Relaxed structures: Os(0001) on N-ended TaN(10−12) (tungsten carbide structure)

The metal film is strained to fit the substrate, and the learned potential PET-MAD placed it. DFT then relaxed the substrate's upper half and the film's two nearest planes, with the rest of the film rigid.

The strained film alone (48 Os atoms), relaxed in r2SCAN+rVV10:
48
Lattice="5.2145 2.6183 0 -6.5735 13.0915 0 0 0 27.2338" pbc="T T F"
Os 1.167 1.137 15.38
Os 3.872 2.486 15.383
Os -1.156 2.687 15.38
Os 1.37 3.984 15.378
Os -0.913 5.553 15.379
Os 1.556 6.8 15.38
Os -3.405 7.06 15.381
Os -0.762 8.345 15.381
Os -3.219 9.854 15.38
Os -0.508 11.211 15.379
Os -5.593 11.39 15.381
Os -2.953 12.747 15.377
Os 0.48 2.616 17.395
Os 3.076 3.935 17.386
Os -1.929 4.157 17.38
Os 0.689 5.446 17.401
Os -1.722 6.983 17.389
Os 0.895 8.293 17.391
Os -4.112 8.505 17.4
Os -1.51 9.827 17.381
Os -3.905 11.354 17.385
Os -1.302 12.651 17.392
Os -6.297 12.871 17.399
Os -3.702 14.19 17.383
Os 1.211 1.155 19.463
Os 3.818 2.464 19.463
Os -1.188 2.682 19.463
Os 1.419 3.992 19.463
Os -0.98 5.519 19.463
Os 1.627 6.828 19.463
Os -3.379 7.046 19.463
Os -0.772 8.355 19.463
Os -3.171 9.883 19.463
Os -0.564 11.192 19.463
Os -5.571 11.41 19.463
Os -2.963 12.719 19.463
Os 0.481 2.61 21.619
Os 3.088 3.919 21.619
Os -1.919 4.137 21.619
Os 0.689 5.446 21.619
Os -1.711 6.974 21.619
Os 0.897 8.283 21.619
Os -4.11 8.501 21.619
Os -1.502 9.81 21.619
Os -3.902 11.337 21.619
Os -1.294 12.647 21.619
Os -6.301 12.865 21.619
Os -3.694 14.174 21.619

The substrate's slab alone (35 N and 35 Ta atoms), relaxed in r2SCAN+rVV10:
70
Lattice="5.2145 2.6183 0 -6.5735 13.0915 0 0 0 27.2338" pbc="T T F"
Ta -1.208 2.67 5.5
Ta -2.522 5.289 5.5
Ta -3.837 7.907 5.5
Ta -5.152 10.525 5.5
Ta -6.466 13.143 5.5
N 0.755 2.019 6.297
N -0.56 4.637 6.297
N -1.874 7.255 6.297
N -3.189 9.873 6.297
N -4.504 12.492 6.297
Ta 2.724 3.007 6.587
Ta 1.409 5.625 6.587
Ta 0.094 8.243 6.587
Ta -1.221 10.862 6.587
Ta -2.535 13.48 6.587
N 4.684 2.351 7.479
N 3.369 4.969 7.479
N 2.054 7.588 7.479
N 0.739 10.206 7.479
N -0.575 12.824 7.479
Ta 1.413 0.71 7.897
Ta 0.098 3.328 7.897
Ta -1.216 5.946 7.897
Ta -2.531 8.565 7.897
Ta -3.846 11.183 7.897
N 2.048 2.667 8.696
N 0.733 5.286 8.696
N -0.582 7.904 8.696
N -1.897 10.522 8.696
N -3.211 13.14 8.696
Ta 3.988 3.642 9.161
Ta 2.674 6.26 9.161
Ta 1.359 8.879 9.161
Ta 0.044 11.497 9.161
Ta -1.27 14.115 9.161
N 0.715 0.359 10.014
N -0.6 2.977 10.014
N -1.915 5.596 10.014
N -3.229 8.214 10.014
N -4.544 10.832 10.014
Ta 2.659 1.335 10.377
Ta 1.344 3.953 10.377
Ta 0.029 6.572 10.377
Ta -1.286 9.19 10.377
Ta -2.6 11.808 10.377
N 3.283 3.288 11.141
N 1.968 5.906 11.141
N 0.654 8.525 11.141
N -0.661 11.143 11.141
N -1.976 13.761 11.141
Ta 0.067 1.673 11.768
Ta -1.248 4.292 11.768
Ta -2.562 6.91 11.768
Ta -3.877 9.528 11.768
Ta -5.192 12.146 11.768
N 1.993 1.001 12.374
N 0.678 3.619 12.374
N -0.637 6.238 12.374
N -1.952 8.856 12.374
N -3.266 11.474 12.374
Ta 3.862 1.94 12.882
Ta 2.547 4.559 12.882
Ta 1.233 7.177 12.882
Ta -0.082 9.795 12.882
Ta -1.397 12.413 12.882
N 4.077 3.687 13.641
N 2.762 6.306 13.641
N 1.447 8.924 13.641
N 0.133 11.542 13.641
N -1.182 14.16 13.641

The strained film alone (48 Os atoms), relaxed in r2SCAN+rVV10:
48
Lattice="5.2145 2.6183 0 -6.5735 13.0915 0 0 0 27.2338" pbc="T T F"
Os 1.472 1.137 16.113
Os 4.079 2.446 16.113
Os -0.928 2.664 16.113
Os 1.68 3.973 16.113
Os -0.719 5.501 16.113
Os 1.888 6.81 16.113
Os -3.119 7.028 16.113
Os -0.512 8.337 16.113
Os -2.911 9.864 16.113
Os -0.303 11.174 16.113
Os -5.31 11.392 16.113
Os -2.703 12.701 16.113
Os 0.738 2.6 18.124
Os 3.345 3.91 18.124
Os -1.661 4.128 18.124
Os 0.946 5.437 18.124
Os -1.453 6.964 18.124
Os 1.154 8.273 18.124
Os -3.853 8.491 18.124
Os -1.245 9.801 18.124
Os -3.644 11.328 18.124
Os -1.037 12.637 18.124
Os -6.044 12.855 18.124
Os -3.436 14.164 18.124
Os 1.477 1.133 20.193
Os 4.084 2.442 20.193
Os -0.923 2.66 20.193
Os 1.685 3.969 20.193
Os -0.715 5.497 20.193
Os 1.893 6.806 20.193
Os -3.114 7.024 20.193
Os -0.506 8.333 20.193
Os -2.906 9.86 20.193
Os -0.298 11.17 20.193
Os -5.305 11.388 20.193
Os -2.698 12.697 20.193
Os 0.746 2.587 22.348
Os 3.354 3.896 22.348
Os -1.653 4.115 22.348
Os 0.954 5.424 22.348
Os -1.445 6.951 22.348
Os 1.162 8.26 22.348
Os -3.844 8.478 22.348
Os -1.237 9.788 22.348
Os -3.636 11.315 22.348
Os -1.029 12.624 22.348
Os -6.035 12.842 22.348
Os -3.428 14.151 22.348
